Relaxed surfaces of Co17Ni12 (I-43m)

Miller indices refer to the conventional cell with roughly a = 8.6 Å. A slab's termination, or an adsorbate's site, needn't be the most stable one. Unless it was free, the lattice is the bulk crystal's, which may come from another functional.

A (110) slab (34 Co and 24 Ni atoms, net moment 75 μB), relaxed in RPBE:
58
Lattice="7.5494 0 0 -2.5165 7.1177 0 0 0 25.1052" pbc="T T F"
Ni 5.263 0.043 7.165
Co 3.938 3.506 7.206
Co 1.993 4.882 7.206
Ni -1.714 4.977 7.165
Co 1.642 2.323 7.519
Ni 6.253 2.362 7.502
Ni 0.143 6.683 7.502
Ni 0.219 0.31 7.743
Co 3.934 1.548 8.266
Co 0.148 4.225 8.266
Co 3.911 5.531 8.384
Co 5.193 3.54 9.417
Co 1.607 6.076 9.417
Ni 5.938 0.706 9.503
Co 2.028 0.906 9.469
Co 0.178 2.214 9.469
Co 2.541 3.594 9.471
Ni -1.314 5.833 9.503
Co 3.942 1.593 10.621
Co 0.188 4.248 10.621
Co 3.947 5.582 10.634
Ni 0.226 0.32 11.25
Ni 6.254 2.446 11.428
Ni 0.221 6.711 11.428
Co 1.657 2.343 11.61
Co 3.948 3.542 11.741
Co 2.024 4.903 11.741
Ni 5.252 0.142 11.947
Ni -1.617 4.999 11.947
Ni 3.416 1.44 13.158
Ni 0.219 3.701 13.158
Co 7.057 1.344 13.364
Co -1.085 7.101 13.364
Co 4.173 5.902 13.495
Ni 5.254 3.153 13.677
Ni 1.221 6.004 13.677
Ni 2.743 3.879 13.856
Co 5.221 0.689 14.485
Co 1.431 2.023 14.471
Co -1.09 5.152 14.485
Co 0.025 0.035 15.635
Ni 3.719 2.275 15.602
Ni 0.905 4.265 15.602
Co 4.544 4.464 15.637
Co 2.694 5.773 15.637
Co 6.64 2.517 15.688
Co 0.16 7.099 15.688
Co 1.395 1.972 16.721
Co 5.181 0.666 16.839
Co -1.099 5.107 16.839
Ni 2.736 3.869 17.362
Ni 5.176 3.124 17.604
Ni 1.22 5.921 17.604
Co 4.159 5.881 17.586
Co 7.026 1.323 17.899
Ni 3.319 1.418 17.94
Ni 0.23 3.602 17.94
Co -1.095 7.065 17.899

A (110) slab with H added as an adsorbate (34 Co, 1 H and 24 Ni atoms, net moment 74.5 μB), relaxed in RPBE with the first 40 atoms held:
59
Lattice="7.5494 0 0 -2.5165 7.1177 0 0 0 25.1052" pbc="T T F"
Ni 5.263 0.043 5.915
Ni -1.714 4.977 5.915
Co 3.938 3.506 5.956
Co 1.993 4.882 5.956
Co 1.642 2.323 6.269
Ni 6.253 2.362 6.252
Ni 0.143 6.683 6.252
Ni 0.219 0.31 6.493
Co 3.934 1.548 7.016
Co 0.148 4.225 7.016
Co 3.911 5.531 7.134
Co 2.028 0.906 8.219
Co 0.178 2.214 8.219
Co 5.193 3.54 8.167
Co 2.541 3.594 8.221
Co 1.607 6.076 8.167
Ni 5.938 0.706 8.253
Ni -1.314 5.833 8.253
Co 3.942 1.593 9.371
Co 0.188 4.248 9.371
Co 3.947 5.582 9.384
Ni 0.226 0.32 10
Ni 6.254 2.446 10.178
Ni 0.221 6.711 10.178
Co 1.657 2.343 10.36
Co 3.948 3.542 10.491
Co 2.024 4.903 10.491
Ni 5.252 0.142 10.697
Ni -1.617 4.999 10.697
Ni 3.416 1.44 11.908
Ni 0.219 3.701 11.908
Co 7.057 1.344 12.114
Co -1.085 7.101 12.114
Co 4.173 5.902 12.245
Ni 5.254 3.153 12.427
Ni 1.221 6.004 12.427
Ni 2.743 3.879 12.606
Co 5.221 0.689 13.235
Co 1.431 2.023 13.221
Co -1.09 5.152 13.235
Co 0.02 0.028 14.37
Ni 3.717 2.277 14.35
Co 6.642 2.512 14.439
Ni 0.908 4.263 14.35
Co 4.546 4.468 14.387
Co 2.697 5.775 14.387
Co 0.154 7.1 14.439
Co 1.391 1.967 15.471
Co 5.184 0.669 15.576
Co -1.097 5.11 15.576
Ni 2.739 3.873 16.105
Ni 5.187 3.118 16.345
Ni 1.211 5.93 16.345
Co 4.158 5.88 16.362
Co 7.017 1.331 16.683
Ni 3.325 1.415 16.674
Ni 0.226 3.606 16.674
Co -1.084 7.059 16.683
H 4.944 6.991 17.524

A (110) slab with H added as an adsorbate (34 Co, 1 H and 24 Ni atoms, net moment 74.5 μB), relaxed in RPBE with the first 40 atoms held:
59
Lattice="7.5494 0 0 -2.5165 7.1177 0 0 0 25.1052" pbc="T T F"
Ni 5.263 0.043 5.915
Ni -1.714 4.977 5.915
Co 3.938 3.506 5.956
Co 1.993 4.882 5.956
Co 1.642 2.323 6.269
Ni 6.253 2.362 6.252
Ni 0.143 6.683 6.252
Ni 0.219 0.31 6.493
Co 3.934 1.548 7.016
Co 0.148 4.225 7.016
Co 3.911 5.531 7.134
Co 2.028 0.906 8.219
Co 0.178 2.214 8.219
Co 5.193 3.54 8.167
Co 2.541 3.594 8.221
Co 1.607 6.076 8.167
Ni 5.938 0.706 8.253
Ni -1.314 5.833 8.253
Co 3.942 1.593 9.371
Co 0.188 4.248 9.371
Co 3.947 5.582 9.384
Ni 0.226 0.32 10
Ni 6.254 2.446 10.178
Ni 0.221 6.711 10.178
Co 1.657 2.343 10.36
Co 3.948 3.542 10.491
Co 2.024 4.903 10.491
Ni 5.252 0.142 10.697
Ni -1.617 4.999 10.697
Ni 3.416 1.44 11.908
Ni 0.219 3.701 11.908
Co 7.057 1.344 12.114
Co -1.085 7.101 12.114
Co 4.173 5.902 12.245
Ni 5.254 3.153 12.427
Ni 1.221 6.004 12.427
Ni 2.743 3.879 12.606
Co 5.221 0.689 13.235
Co 1.431 2.023 13.221
Co -1.09 5.152 13.235
Co 0.03 0.037 14.391
Ni 3.719 2.272 14.362
Co 6.646 2.522 14.433
Ni 0.906 4.277 14.359
Co 4.539 4.464 14.383
Co 2.69 5.779 14.391
Co 0.153 7.096 14.411
Co 1.4 1.969 15.469
Co 5.2 0.679 15.575
Co -1.102 5.109 15.577
Ni 2.734 3.874 16.108
Ni 5.177 3.131 16.347
Co 4.169 5.888 16.332
Ni 1.219 5.947 16.39
Co 7.034 1.327 16.645
Ni 3.339 1.427 16.711
Ni 0.234 3.606 16.68
Co -1.093 7.056 16.679
H 0.453 7.07 17.506

A (110) slab with H added as an adsorbate (34 Co, 1 H and 24 Ni atoms, net moment 74.4 μB), relaxed in RPBE with the first 40 atoms held:
59
Lattice="7.5494 0 0 -2.5165 7.1177 0 0 0 25.1052" pbc="T T F"
Ni 5.263 0.043 5.915
Ni -1.714 4.977 5.915
Co 3.938 3.506 5.956
Co 1.993 4.882 5.956
Co 1.642 2.323 6.269
Ni 6.253 2.362 6.252
Ni 0.143 6.683 6.252
Ni 0.219 0.31 6.493
Co 3.934 1.548 7.016
Co 0.148 4.225 7.016
Co 3.911 5.531 7.134
Co 2.028 0.906 8.219
Co 0.178 2.214 8.219
Co 5.193 3.54 8.167
Co 2.541 3.594 8.221
Co 1.607 6.076 8.167
Ni 5.938 0.706 8.253
Ni -1.314 5.833 8.253
Co 3.942 1.593 9.371
Co 0.188 4.248 9.371
Co 3.947 5.582 9.384
Ni 0.226 0.32 10
Ni 6.254 2.446 10.178
Ni 0.221 6.711 10.178
Co 1.657 2.343 10.36
Co 3.948 3.542 10.491
Co 2.024 4.903 10.491
Ni 5.252 0.142 10.697
Ni -1.617 4.999 10.697
Ni 3.416 1.44 11.908
Ni 0.219 3.701 11.908
Co 7.057 1.344 12.114
Co -1.085 7.101 12.114
Co 4.173 5.902 12.245
Ni 5.254 3.153 12.427
Ni 1.221 6.004 12.427
Ni 2.743 3.879 12.606
Co 5.221 0.689 13.235
Co 1.431 2.023 13.221
Co -1.09 5.152 13.235
Ni 0.906 4.264 14.336
Co 0.026 0.037 14.381
Ni 3.715 2.283 14.363
Co 6.644 2.514 14.432
Co 4.546 4.464 14.391
Co 2.697 5.773 14.382
Co 0.168 7.099 14.441
Co 1.4 1.966 15.465
Co 5.184 0.669 15.581
Co -1.093 5.105 15.582
Ni 2.741 3.866 16.164
Co 4.18 5.89 16.332
Ni 5.197 3.12 16.354
Ni 1.237 5.928 16.385
Co 7.029 1.327 16.641
Co -1.089 7.065 16.647
Ni 3.328 1.411 16.69
Ni 0.243 3.607 16.723
H 1.601 4.506 17.292

A (110) slab with OH added as an adsorbate (34 Co, 1 H, 24 Ni and 1 O atoms, net moment 75.3 μB), relaxed in RPBE with the first 40 atoms held:
60
Lattice="7.5494 0 0 -2.5165 7.1177 0 0 0 25.1052" pbc="T T F"
Ni 5.263 0.043 5.915
Ni -1.714 4.977 5.915
Co 3.938 3.506 5.956
Co 1.993 4.882 5.956
Co 1.642 2.323 6.269
Ni 6.253 2.362 6.252
Ni 0.143 6.683 6.252
Ni 0.219 0.31 6.493
Co 3.934 1.548 7.016
Co 0.148 4.225 7.016
Co 3.911 5.531 7.134
Co 2.028 0.906 8.219
Co 0.178 2.214 8.219
Co 5.193 3.54 8.167
Co 2.541 3.594 8.221
Co 1.607 6.076 8.167
Ni 5.938 0.706 8.253
Ni -1.314 5.833 8.253
Co 3.942 1.593 9.371
Co 0.188 4.248 9.371
Co 3.947 5.582 9.384
Ni 0.226 0.32 10
Ni 6.254 2.446 10.178
Ni 0.221 6.711 10.178
Co 1.657 2.343 10.36
Co 3.948 3.542 10.491
Co 2.024 4.903 10.491
Ni 5.252 0.142 10.697
Ni -1.617 4.999 10.697
Ni 3.416 1.44 11.908
Ni 0.219 3.701 11.908
Co 7.057 1.344 12.114
Co -1.085 7.101 12.114
Co 4.173 5.902 12.245
Ni 5.254 3.153 12.427
Ni 1.221 6.004 12.427
Ni 2.743 3.879 12.606
Co 5.221 0.689 13.235
Co 1.431 2.023 13.221
Co -1.09 5.152 13.235
Ni 3.71 2.277 14.345
Ni 0.91 4.257 14.345
Co 0.005 0.007 14.391
Co 6.637 2.513 14.436
Co 4.549 4.476 14.391
Co 2.703 5.78 14.391
Co 0.156 7.095 14.436
Co 1.354 1.914 15.484
Co 5.215 0.696 15.567
Co -1.083 5.149 15.567
Ni 2.719 3.845 16.097
Ni 5.178 3.132 16.344
Ni 1.227 5.926 16.344
Co 4.114 5.818 16.398
Ni 3.334 1.402 16.66
Ni 0.21 3.611 16.659
Co 6.979 1.37 16.799
Co -1.036 7.037 16.799
O 4.921 6.96 18
H 4.852 6.862 18.964

A (110) slab with OH added as an adsorbate (34 Co, 1 H, 24 Ni and 1 O atoms, net moment 75.3 μB), relaxed in RPBE with the first 40 atoms held:
60
Lattice="7.5494 0 0 -2.5165 7.1177 0 0 0 25.1052" pbc="T T F"
Ni 5.263 0.043 5.915
Ni -1.714 4.977 5.915
Co 3.938 3.506 5.956
Co 1.993 4.882 5.956
Co 1.642 2.323 6.269
Ni 6.253 2.362 6.252
Ni 0.143 6.683 6.252
Ni 0.219 0.31 6.493
Co 3.934 1.548 7.016
Co 0.148 4.225 7.016
Co 3.911 5.531 7.134
Co 2.028 0.906 8.219
Co 0.178 2.214 8.219
Co 5.193 3.54 8.167
Co 2.541 3.594 8.221
Co 1.607 6.076 8.167
Ni 5.938 0.706 8.253
Ni -1.314 5.833 8.253
Co 3.942 1.593 9.371
Co 0.188 4.248 9.371
Co 3.947 5.582 9.384
Ni 0.226 0.32 10
Ni 6.254 2.446 10.178
Ni 0.221 6.711 10.178
Co 1.657 2.343 10.36
Co 3.948 3.542 10.491
Co 2.024 4.903 10.491
Ni 5.252 0.142 10.697
Ni -1.617 4.999 10.697
Ni 3.416 1.44 11.908
Ni 0.219 3.701 11.908
Co 7.057 1.344 12.114
Co -1.085 7.101 12.114
Co 4.173 5.902 12.245
Ni 5.254 3.153 12.427
Ni 1.221 6.004 12.427
Ni 2.743 3.879 12.606
Co 5.221 0.689 13.235
Co 1.431 2.023 13.221
Co -1.09 5.152 13.235
Ni 3.714 2.265 14.345
Ni 0.897 4.257 14.345
Co 0.019 0.027 14.402
Co 6.628 2.5 14.44
Co 4.547 4.461 14.376
Co 2.69 5.774 14.376
Co 0.148 7.083 14.44
Co 1.357 1.919 15.478
Co 5.251 0.686 15.592
Co -1.104 5.179 15.592
Ni 2.715 3.839 16.091
Ni 5.18 3.133 16.341
Co 4.123 5.831 16.306
Ni 1.227 5.928 16.341
Ni 3.351 1.404 16.647
Ni 0.207 3.628 16.647
Co 7.013 1.362 16.841
Co -1.053 7.066 16.841
O 0.335 0.473 18.364
H 0.774 1.094 18.972

A (110) slab with OH added as an adsorbate (34 Co, 1 H, 24 Ni and 1 O atoms, net moment 75.2 μB), relaxed in RPBE with the first 40 atoms held:
60
Lattice="7.5494 0 0 -2.5165 7.1177 0 0 0 25.1052" pbc="T T F"
Ni 5.263 0.043 5.915
Ni -1.714 4.977 5.915
Co 3.938 3.506 5.956
Co 1.993 4.882 5.956
Co 1.642 2.323 6.269
Ni 6.253 2.362 6.252
Ni 0.143 6.683 6.252
Ni 0.219 0.31 6.493
Co 3.934 1.548 7.016
Co 0.148 4.225 7.016
Co 3.911 5.531 7.134
Co 2.028 0.906 8.219
Co 0.178 2.214 8.219
Co 5.193 3.54 8.167
Co 2.541 3.594 8.221
Co 1.607 6.076 8.167
Ni 5.938 0.706 8.253
Ni -1.314 5.833 8.253
Co 3.942 1.593 9.371
Co 0.188 4.248 9.371
Co 3.947 5.582 9.384
Ni 0.226 0.32 10
Ni 6.254 2.446 10.178
Ni 0.221 6.711 10.178
Co 1.657 2.343 10.36
Co 3.948 3.542 10.491
Co 2.024 4.903 10.491
Ni 5.252 0.142 10.697
Ni -1.617 4.999 10.697
Ni 3.416 1.44 11.908
Ni 0.219 3.701 11.908
Co 7.057 1.344 12.114
Co -1.085 7.101 12.114
Co 4.173 5.902 12.245
Ni 5.254 3.153 12.427
Ni 1.221 6.004 12.427
Ni 2.743 3.879 12.606
Co 5.221 0.689 13.235
Co 1.431 2.023 13.221
Co -1.09 5.152 13.235
Ni 0.896 4.269 14.347
Co 0.023 0.027 14.382
Ni 3.704 2.262 14.388
Co 6.657 2.511 14.42
Co 4.556 4.458 14.385
Co 2.707 5.767 14.37
Co 0.137 7.082 14.448
Co 1.411 1.937 15.47
Co 5.146 0.666 15.577
Co -1.114 5.192 15.611
Ni 2.738 3.868 16.093
Ni 5.192 3.132 16.332
Ni 1.264 5.867 16.303
Co 4.165 5.893 16.335
Co 6.998 1.318 16.617
Ni 0.197 3.595 16.633
Ni 3.346 1.465 16.811
Co -1.127 7.105 16.85
O 2.448 0.63 18.353
H 1.979 1.299 18.883

A (110) slab with C added as an adsorbate (1 C, 34 Co and 24 Ni atoms, net moment 79.1 μB), relaxed in r2SCAN with the first 29 atoms held:
59
Lattice="7.4199 0 0 -2.4733 6.9955 0 0 0 24.9214" pbc="T T F"
Ni 5.175 0.056 5.94
Ni -1.673 4.898 5.94
Co 3.874 3.447 5.957
Co 1.958 4.801 5.957
Co 1.621 2.292 6.275
Ni 6.143 2.324 6.269
Ni 0.143 6.567 6.269
Ni 0.212 0.3 6.489
Co 3.869 1.528 7.006
Co 0.151 4.157 7.006
Co 3.852 5.448 7.111
Co 5.109 3.489 8.139
Co 1.587 5.98 8.139
Ni 5.836 0.695 8.223
Co 1.986 0.877 8.178
Co 0.164 2.165 8.178
Co 2.488 3.518 8.215
Ni -1.29 5.734 8.223
Co 3.868 1.548 9.327
Co 0.17 4.163 9.327
Co 3.884 5.493 9.336
Ni 0.223 0.316 9.928
Ni 6.143 2.394 10.101
Ni 0.21 6.59 10.101
Co 1.626 2.3 10.295
Co 3.89 3.476 10.416
Co 1.981 4.826 10.416
Ni 5.164 0.14 10.613
Ni -1.589 4.916 10.613
Ni 3.364 1.417 11.806
Ni 0.215 3.644 11.804
Co 6.94 1.322 12.003
Co -1.046 6.97 12.014
Co 4.094 5.803 12.141
Ni 5.167 3.084 12.312
Ni 1.205 5.901 12.32
Ni 2.7 3.802 12.482
Co 5.128 0.683 13.096
Co 1.407 1.993 13.079
Co -1.082 5.048 13.105
Co 0.028 0.021 14.232
Ni 3.614 2.229 14.19
Ni 0.878 4.167 14.171
Co 4.473 4.352 14.23
Co 2.639 5.616 14.237
Co 6.538 2.443 14.317
Co 0.196 6.98 14.322
Co 1.348 1.899 15.307
Co 5.085 0.576 15.394
Co -1.051 5.012 15.432
Ni 2.648 3.789 15.913
Co 4.116 5.755 16.139
Ni 1.168 5.786 16.175
Ni 5.039 3.169 16.281
Ni 0.268 3.529 16.486
Co -1.123 6.942 16.501
Ni 3.283 1.375 16.591
Co 6.847 1.322 16.68
C 5.042 1.53 17.036

A (110) slab with C added as an adsorbate (1 C, 34 Co and 24 Ni atoms, net moment 79 μB), relaxed in r2SCAN with the first 29 atoms held:
59
Lattice="7.4199 0 0 -2.4733 6.9955 0 0 0 24.9214" pbc="T T F"
Ni 5.175 0.056 5.94
Ni -1.673 4.898 5.94
Co 3.874 3.447 5.957
Co 1.958 4.801 5.957
Co 1.621 2.292 6.275
Ni 6.143 2.324 6.269
Ni 0.143 6.567 6.269
Ni 0.212 0.3 6.489
Co 3.869 1.528 7.006
Co 0.151 4.157 7.006
Co 3.852 5.448 7.111
Co 5.109 3.489 8.139
Co 1.587 5.98 8.139
Ni 5.836 0.695 8.223
Co 1.986 0.877 8.178
Co 0.164 2.165 8.178
Co 2.488 3.518 8.215
Ni -1.29 5.734 8.223
Co 3.868 1.548 9.327
Co 0.17 4.163 9.327
Co 3.884 5.493 9.336
Ni 0.223 0.316 9.928
Ni 6.143 2.394 10.101
Ni 0.21 6.59 10.101
Co 1.626 2.3 10.295
Co 3.89 3.476 10.416
Co 1.981 4.826 10.416
Ni 5.164 0.14 10.613
Ni -1.589 4.916 10.613
Ni 3.353 1.418 11.813
Ni 0.22 3.63 11.816
Co 1.403 0.001 11.989
Co 6.916 1.332 12.022
Co 4.104 5.798 12.13
Ni 5.166 3.121 12.311
Ni 1.205 5.898 12.308
Ni 2.678 3.808 12.488
Co 5.11 0.681 13.134
Co -1.058 5.073 13.089
Co 1.391 1.977 13.159
Co 7.401 0.028 14.249
Ni 3.634 2.255 14.156
Ni 0.893 4.182 14.201
Co 4.451 4.374 14.22
Co 2.655 5.686 14.211
Co 0.124 6.959 14.233
Co -0.875 2.475 14.269
Co 1.459 1.861 15.415
Co -1.111 5.007 15.409
Co 4.903 0.709 15.506
Ni 2.727 3.814 15.89
C 3.077 0.39 16.066
Ni 5.138 3.111 16.156
Ni 1.22 5.654 16.163
Co 4.023 5.836 16.157
Co 6.853 1.269 16.454
Ni 0.22 3.491 16.464
Co -1.117 6.873 16.606
Ni 3.289 1.872 17.015
